Relaxed surfaces of ScNbP (Pnma)

Miller indices refer to the conventional cell with roughly a = 6.8 Å, b = 3.5 Å, c = 8.1 Å. A slab's termination, or an adsorbate's site, needn't be the most stable one. Unless it was free, the lattice is the bulk crystal's, which may come from another functional.

A (101) slab (8 Nb, 8 P and 8 Sc atoms), relaxed in LDA:
24
Lattice="3.5167 0 0 0 10.6174 0 0 0 24.1484" pbc="T T F"
P 0.879 8.352 7.516
Sc 2.638 10.288 7.634
Sc 0.879 5.467 7.989
Nb 2.638 2.958 8.438
P 0.879 1.174 8.942
Nb 2.638 7.489 9.078
Nb 0.879 9.398 9.916
P 2.638 5.084 9.997
Nb 0.879 3.353 10.411
Sc 2.638 0.876 11.007
Sc 0.879 6.495 11.421
P 2.638 8.582 11.496
P 0.879 2.035 12.652
Sc 2.638 4.122 12.728
Sc 0.879 9.742 13.142
Nb 2.638 7.264 13.738
Nb 2.638 1.219 14.232
P 0.879 5.534 14.151
Nb 0.879 3.128 15.071
P 2.638 9.443 15.207
Nb 0.879 7.66 15.71
Sc 2.638 5.15 16.159
Sc 0.879 0.33 16.514
P 2.638 2.266 16.632

A (001) slab (8 Nb, 8 P and 8 Sc atoms), relaxed in LDA:
24
Lattice="3.5167 0 0 0 6.7926 0 0 0 29.8322" pbc="T T F"
Sc 2.638 6.559 7.593
P 0.879 1.642 7.821
Nb 0.879 4.272 8.282
Nb 2.638 2.515 9.299
P 2.638 5.072 9.9
Sc 0.879 0.258 10.183
Sc 0.879 3.69 11.503
P 2.638 1.676 11.738
Nb 2.638 5.882 12.402
Nb 0.879 0.913 13.353
P 0.879 5.144 14.028
Sc 2.638 3.132 14.224
Sc 2.638 6.528 15.608
P 0.879 1.748 15.804
Nb 0.879 4.31 16.479
Nb 2.638 2.486 17.431
P 2.638 5.073 18.094
Sc 0.879 0.294 18.329
Sc 0.879 3.655 19.649
P 2.638 1.676 19.932
Nb 2.638 5.911 20.533
Nb 0.879 0.876 21.55
P 0.879 5.038 22.012
Sc 2.638 3.163 22.239

A (210) slab (20 Nb, 20 P and 20 Sc atoms), relaxed in LDA:
60
Lattice="8.1602 0 0 0 9.7779 0 0 0 25.9518" pbc="T T F"
P 1.081 0.485 7.5
P 3 5.374 7.5
Sc 2.622 2.717 7.805
Sc 1.458 7.606 7.805
Nb 0.491 4.821 8.107
Nb 3.589 9.71 8.107
Nb 7.768 2.45 8.204
Nb 4.472 7.339 8.204
P 5.283 1.771 8.629
Sc 5.361 4.449 8.557
P 6.957 6.66 8.629
Sc 6.879 9.338 8.557
P 1.185 3.104 9.963
P 2.895 7.993 9.963
Sc 1.365 0.428 10.132
Sc 2.715 5.317 10.132
Nb 3.628 2.513 10.491
Nb 0.453 7.402 10.491
Nb 7.674 4.874 10.559
Nb 4.566 9.763 10.559
Sc 6.812 2.088 10.947
Sc 5.429 6.977 10.947
P 5.228 4.308 11.175
P 7.012 9.197 11.175
P 2.94 0.743 12.339
P 1.141 5.632 12.339
Sc 1.351 2.966 12.591
Sc 2.729 7.855 12.591
Nb 0.48 0.171 12.931
Nb 3.6 5.06 12.931
Nb 4.56 2.529 13.021
Nb 7.68 7.418 13.021
Sc 6.809 4.622 13.361
Sc 5.432 9.511 13.361
P 7.02 1.957 13.612
P 5.221 6.846 13.612
P 2.932 3.281 14.776
P 1.148 8.17 14.776
Sc 2.731 0.612 15.005
Sc 1.349 5.501 15.005
Nb 0.486 2.715 15.393
Nb 3.594 7.604 15.393
Nb 7.708 0.187 15.46
Nb 4.533 5.076 15.46
Sc 5.445 2.272 15.82
Sc 6.796 7.161 15.82
P 6.975 4.484 15.988
P 5.265 9.373 15.988
P 1.203 0.929 17.323
P 2.877 5.818 17.323
Sc 2.799 3.14 17.395
Sc 1.281 8.029 17.395
Nb 3.688 0.25 17.748
Nb 0.392 5.139 17.748
Nb 7.669 2.768 17.845
Nb 4.571 7.657 17.845
Sc 5.539 4.872 18.147
Sc 6.702 9.761 18.147
P 5.161 2.215 18.452
P 7.08 7.104 18.452

A (102) slab (12 Nb, 12 P and 12 Sc atoms), relaxed in LDA with the first 14 atoms held:
36
Lattice="3.5167 0 0 0 15.8476 0 0 0 24.9684" pbc="T T F"
Nb 0.879 12.662 10.523
Sc 0.879 3.743 10.948
Nb 2.638 6.093 11.337
Nb 0.879 8.133 11.467
Sc 2.638 10.484 11.856
Nb 2.638 1.565 12.281
Sc 2.638 14.11 12.415
P 2.638 4.117 13.013
P 0.879 12.111 13.055
P 2.638 7.939 13.247
P 0.879 0.084 13.289
Sc 0.879 5.939 13.886
Nb 0.879 2.637 14.021
Sc 0.879 9.566 14.445
Sc 0.879 13.886 7.614
Nb 2.638 0.356 7.903
Nb 0.879 2.275 7.987
Sc 2.638 4.583 8.48
Nb 2.638 11.661 8.792
Sc 2.638 8.321 9.058
P 0.879 6.292 9.552
P 2.638 14.183 9.563
P 2.638 2.106 9.773
P 0.879 10.126 9.823
Sc 0.879 0.135 10.388
Nb 2.638 11.888 14.808
Nb 0.879 13.952 14.993
Sc 2.638 0.48 15.537
Nb 2.638 7.426 15.759
Sc 2.638 4.004 16.078
P 0.879 2.107 16.453
P 2.638 9.925 16.476
P 0.879 5.938 16.619
P 2.638 13.647 16.737
Sc 0.879 11.771 17.252
Nb 0.879 8.433 17.497
